Relaxed crystal structures

Fe3Ru3Ag (P6/mmm), relaxed in r2SCAN:
{"group": "P6/mmm", "cell": {"a": 4.692, "c": 9.962}, "sites": [["Fe", "6i", 0.5, 0, 0.2423], ["Ru", "2c", "1/3", "2/3", 0], ["Ru", "2d", "1/3", "2/3", 0.5], ["Ru", "2e", 0, 0, 0.114], ["Ag", "2e", 0, 0, 0.376]]}

Fe3Ru3Ag (P3m1), relaxed in r2SCAN:
{"group": "P3m1", "cell": {"a": 2.709, "c": 14.93}, "sites": [["Ag", "1b", "1/3", "2/3", 0], ["Ru", "1a", 0, 0, 0.164], ["Ru", "1b", "1/3", "2/3", 0.3016], ["Ru", "1a", 0, 0, 0.4431], ["Fe", "1b", "1/3", "2/3", 0.583], ["Fe", "1c", "2/3", "1/3", 0.7132], ["Fe", "1a", 0, 0, 0.8453]]}

Fe3Ru3Ag (Pmm2), relaxed in r2SCAN:
{"group": "Pmm2", "cell": {"a": 2.742, "b": 4.229, "c": 40.622}, "sites": [["Ru", "1a", 0, 0, 0], ["Ru", "1d", 0.5, 0.5, 0.0181], ["Ru", "1c", 0.5, 0, 0.0552], ["Ru", "1b", 0, 0.5, 0.0743], ["Ru", "1a", 0, 0, 0.1135], ["Ru", "1d", 0.5, 0.5, 0.1324], ["Ru", "1c", 0.5, 0, 0.1708], ["Ru", "1b", 0, 0.5, 0.1898], ["Ru", "1a", 0, 0, 0.2283], ["Ru", "1d", 0.5, 0.5, 0.2472], ["Ru", "1c", 0.5, 0, 0.2859], ["Ru", "1b", 0, 0.5, 0.3048], ["Ru", "1a", 0, 0, 0.3438], ["Ru", "1d", 0.5, 0.5, 0.361], ["Ru", "1c", 0.5, 0, 0.404], ["Fe", "1b", 0, 0.5, 0.4125], ["Fe", "1a", 0, 0, 0.4587], ["Fe", "1d", 0.5, 0.5, 0.461], ["Fe", "1c", 0.5, 0, 0.5097], ["Fe", "1b", 0, 0.5, 0.5109], ["Fe", "1a", 0, 0, 0.5608], ["Fe", "1d", 0.5, 0.5, 0.561], ["Fe", "1c", 0.5, 0, 0.6116], ["Fe", "1b", 0, 0.5, 0.6116], ["Fe", "1a", 0, 0, 0.6627], ["Fe", "1d", 0.5, 0.5, 0.6619], ["Fe", "1c", 0.5, 0, 0.714], ["Fe", "1b", 0, 0.5, 0.7118], ["Fe", "1a", 0, 0, 0.7663], ["Fe", "1d", 0.5, 0.5, 0.7602], ["Ag", "1b", 0, 0.5, 0.8161], ["Ag", "1c", 0.5, 0, 0.8499], ["Ag", "1b", 0, 0.5, 0.8863], ["Ag", "1c", 0.5, 0, 0.9238], ["Ag", "1b", 0, 0.5, 0.956]]}

Fe3Ru3Ag (Pmm2), relaxed in r2SCAN:
{"group": "Pmm2", "cell": {"a": 2.739, "b": 4.226, "c": 72.835}, "sites": [["Ru", "1a", 0, 0, 0], ["Ru", "1d", 0.5, 0.5, 0.0101], ["Ru", "1c", 0.5, 0, 0.0308], ["Ru", "1b", 0, 0.5, 0.0415], ["Ru", "1a", 0, 0, 0.0633], ["Ru", "1d", 0.5, 0.5, 0.0739], ["Ru", "1c", 0.5, 0, 0.0953], ["Ru", "1b", 0, 0.5, 0.1059], ["Ru", "1a", 0, 0, 0.1273], ["Ru", "1d", 0.5, 0.5, 0.138], ["Ru", "1c", 0.5, 0, 0.1594], ["Ru", "1b", 0, 0.5, 0.1701], ["Ru", "1a", 0, 0, 0.1915], ["Ru", "1d", 0.5, 0.5, 0.2021], ["Ru", "1c", 0.5, 0, 0.2236], ["Ru", "1b", 0, 0.5, 0.2342], ["Ru", "1a", 0, 0, 0.2557], ["Ru", "1d", 0.5, 0.5, 0.2663], ["Ru", "1c", 0.5, 0, 0.2878], ["Ru", "1b", 0, 0.5, 0.2983], ["Ru", "1a", 0, 0, 0.3198], ["Ru", "1d", 0.5, 0.5, 0.3304], ["Ru", "1c", 0.5, 0, 0.352], ["Ru", "1b", 0, 0.5, 0.3625], ["Ru", "1a", 0, 0, 0.3843], ["Ru", "1d", 0.5, 0.5, 0.3939], ["Ru", "1c", 0.5, 0, 0.4179], ["Fe", "1b", 0, 0.5, 0.4226], ["Fe", "1a", 0, 0, 0.4484], ["Fe", "1d", 0.5, 0.5, 0.4497], ["Fe", "1c", 0.5, 0, 0.4769], ["Fe", "1b", 0, 0.5, 0.4775], ["Fe", "1a", 0, 0, 0.5054], ["Fe", "1d", 0.5, 0.5, 0.5055], ["Fe", "1c", 0.5, 0, 0.5336], ["Fe", "1b", 0, 0.5, 0.5337], ["Fe", "1a", 0, 0, 0.5619], ["Fe", "1d", 0.5, 0.5, 0.5619], ["Fe", "1c", 0.5, 0, 0.5902], ["Fe", "1b", 0, 0.5, 0.5902], ["Fe", "1a", 0, 0, 0.6185], ["Fe", "1d", 0.5, 0.5, 0.6185], ["Fe", "1c", 0.5, 0, 0.6467], ["Fe", "1b", 0, 0.5, 0.6467], ["Fe", "1a", 0, 0, 0.675], ["Fe", "1d", 0.5, 0.5, 0.675], ["Fe", "1c", 0.5, 0, 0.7033], ["Fe", "1b", 0, 0.5, 0.7032], ["Fe", "1a", 0, 0, 0.7317], ["Fe", "1d", 0.5, 0.5, 0.7312], ["Fe", "1c", 0.5, 0, 0.7603], ["Fe", "1b", 0, 0.5, 0.7591], ["Fe", "1a", 0, 0, 0.7895], ["Fe", "1d", 0.5, 0.5, 0.7861], ["Ag", "1b", 0, 0.5, 0.8173], ["Ag", "1c", 0.5, 0, 0.8359], ["Ag", "1b", 0, 0.5, 0.8565], ["Ag", "1c", 0.5, 0, 0.8765], ["Ag", "1b", 0, 0.5, 0.8966], ["Ag", "1c", 0.5, 0, 0.9168], ["Ag", "1b", 0, 0.5, 0.9365], ["Ag", "1c", 0.5, 0, 0.9576], ["Ag", "1b", 0, 0.5, 0.9755]]}

Fe3Ru3Ag (Cm), relaxed in r2SCAN:
{"group": "Cm", "cell": {"a": 4.576, "b": 2.741, "c": 75.332, "beta": 90.04}, "sites": [["Ru", "2a", 0, 0, 0], ["Ru", "2a", 0.3386, 0, 0.0274], ["Ru", "2a", 0.0034, 0, 0.0557], ["Ru", "2a", 0.3412, 0, 0.0844], ["Ru", "2a", 0.0047, 0, 0.1127], ["Ru", "2a", 0.3408, 0, 0.1409], ["Ru", "2a", 0.0034, 0, 0.1694], ["Ru", "2a", 0.3398, 0, 0.1978], ["Ru", "2a", 0.0038, 0, 0.2261], ["Ru", "2a", 0.3418, 0, 0.2545], ["Ru", "2a", 0.0059, 0, 0.2828], ["Ru", "2a", 0.3432, 0, 0.3112], ["Ru", "2a", 0.0064, 0, 0.3396], ["Ru", "2a", 0.3416, 0, 0.368], ["Ru", "2a", 0.0048, 0, 0.396], ["Fe", "2a", 0.4038, 0, 0.4241], ["Fe", "2a", 0.8518, 0, 0.4508], ["Fe", "2a", 0.3299, 0, 0.4778], ["Fe", "2a", 0.8194, 0, 0.5048], ["Fe", "2a", 0.3139, 0, 0.5318], ["Fe", "2a", 0.8106, 0, 0.5588], ["Fe", "2a", 0.3081, 0, 0.5858], ["Fe", "2a", 0.8065, 0, 0.6128], ["Fe", "2a", 0.3055, 0, 0.6398], ["Fe", "2a", 0.8052, 0, 0.6669], ["Fe", "2a", 0.3056, 0, 0.6939], ["Fe", "2a", 0.8072, 0, 0.7209], ["Fe", "2a", 0.311, 0, 0.7479], ["Fe", "2a", 0.8189, 0, 0.7749], ["Fe", "2a", 0.3317, 0, 0.8016], ["Ag", "2a", -0.0242, 0, 0.8326], ["Ag", "2a", 0.3205, 0, 0.8664], ["Ag", "2a", 0.6616, 0, 0.9002], ["Ag", "2a", 0.0019, 0, 0.9339], ["Ag", "2a", 0.3438, 0, 0.9674]]}

Fe3Ru3Ag (C2/m), relaxed in r2SCAN:
{"group": "C2/m", "cell": {"a": 4.582, "b": 2.742, "c": 60.276, "beta": 92.63}, "sites": [["Fe", "4i", 0.0217, 0, 0.2368], ["Fe", "4i", 0.0446, 0, 0.8308], ["Fe", "4i", 0.0705, 0, 0.8981], ["Fe", "4i", 0.4083, 0, 0.7299], ["Fe", "4i", 0.4385, 0, 0.1353], ["Fe", "4i", 0.4816, 0, 0.2029], ["Ru", "4i", 0.2122, 0, 0.3053], ["Ru", "4i", 0.2569, 0, 0.3757], ["Ru", "4i", 0.3006, 0, 0.4468], ["Ru", "4i", 0.3417, 0, 0.5178], ["Ru", "4i", 0.3843, 0, 0.5887], ["Ru", "4i", 0.4297, 0, 0.6597], ["Ag", "4i", 0.1844, 0, 0.0212], ["Ag", "4i", 0.4479, 0, 0.9368]]}
